Relaxed surfaces of GdNi5 (P6/mmm)

Miller indices refer to the conventional cell with roughly a = 4.9 Å, c = 4.0 Å. A slab's termination, or an adsorbate's site, needn't be the most stable one. Unless it was free, the lattice is the bulk crystal's, which may come from another functional.

A (0001) slab (2 Gd and 10 Ni atoms, net moment 10.4 μB), relaxed in RPBE with the first 6 atoms held:
12
Lattice="4.9577 0 0 -2.4789 4.2935 0 0 0 21.4254" pbc="T T F"
Ni 2.479 0 9.712
Ni -1.239 2.147 9.712
Ni 1.239 2.147 9.712
Gd 0 0 11.714
Ni 2.479 1.431 11.714
Ni 0 2.862 11.714
Ni 2.479 1.431 7.73
Ni 0 2.862 7.73
Gd 0 0 7.844
Ni 2.479 0 13.659
Ni -1.239 2.147 13.659
Ni 1.239 2.147 13.659

A (0001) slab (2 Gd and 10 Ni atoms, net moment 10.4 μB), relaxed in RPBE with the first 6 atoms held:
12
Lattice="4.9577 0 0 -2.4789 4.2935 0 0 0 21.4254" pbc="T T F"
Ni 2.479 1.431 6.48
Ni 0 2.862 6.48
Gd 0 0 6.594
Ni 2.479 0 8.462
Ni -1.239 2.147 8.462
Ni 1.239 2.147 8.462
Ni 2.479 1.431 10.446
Ni 0 2.862 10.446
Gd 0 0 10.577
Ni 2.479 0 12.406
Ni -1.239 2.147 12.406
Ni 1.239 2.147 12.406

A (0001) slab with C added as an adsorbate (1 C, 2 Gd and 10 Ni atoms, net moment 12.2 μB), relaxed in RPBE with the first 6 atoms held:
13
Lattice="4.9577 0 0 -2.4789 4.2935 0 0 0 21.4254" pbc="T T F"
Ni 2.479 1.431 6.48
Ni 0 2.862 6.48
Gd 0 0 6.594
Ni 2.479 0 8.462
Ni -1.239 2.147 8.462
Ni 1.239 2.147 8.462
Ni 2.479 1.431 10.445
Ni 0 2.862 10.45
Gd 0 0 10.56
Ni 2.479 0.06 12.49
Ni 1.291 2.117 12.49
Ni 3.666 2.117 12.49
C 0 2.862 13.417

A (0001) slab with C added as an adsorbate (1 C, 2 Gd and 10 Ni atoms, net moment 11 μB), relaxed in RPBE with the first 6 atoms held:
13
Lattice="4.9577 0 0 -2.4789 4.2935 0 0 0 21.4254" pbc="T T F"
Ni 2.479 0 6.517
Ni -1.239 2.147 6.517
Ni 1.239 2.147 6.517
Gd 0 0 8.462
Ni 2.479 1.431 8.462
Ni 0 2.862 8.462
Ni 2.479 0 10.461
Ni -1.239 2.147 10.451
Ni 1.239 2.147 10.461
Gd 0 0 12.429
Ni 2.398 1.384 12.474
Ni 0.081 2.909 12.474
C -1.239 2.147 13.314

A (0001) slab with O added as an adsorbate (2 Gd, 10 Ni and 1 O atoms, net moment 9.9 μB), relaxed in RPBE with the first 6 atoms held:
13
Lattice="4.9577 0 0 -2.4789 4.2935 0 0 0 21.4254" pbc="T T F"
Ni 2.479 0 6.517
Ni -1.239 2.147 6.517
Ni 1.239 2.147 6.517
Gd 0 0 8.462
Ni 2.479 1.431 8.462
Ni 0 2.862 8.462
Ni -1.231 2.132 10.411
Ni 1.249 2.121 10.476
Ni 0.018 4.272 10.476
Ni 2.517 1.415 12.428
Ni -0.005 2.822 12.428
Gd -0.001 0.002 12.632
O -1.022 1.77 13.618

A (0001) slab with O added as an adsorbate (2 Gd, 10 Ni and 1 O atoms, net moment 11.9 μB), relaxed in RPBE with the first 6 atoms held:
13
Lattice="4.9577 0 0 -2.4789 4.2935 0 0 0 21.4254" pbc="T T F"
Ni 2.479 1.431 6.48
Ni 0 2.862 6.48
Gd 0 0 6.594
Ni 2.479 0 8.462
Ni -1.239 2.147 8.462
Ni 1.239 2.147 8.462
Ni 0 2.862 10.419
Ni 2.479 1.431 10.458
Gd 0 0 10.574
Ni 2.479 0.043 12.472
Ni 1.277 2.125 12.472
Ni 3.681 2.125 12.472
O 0 2.862 13.539
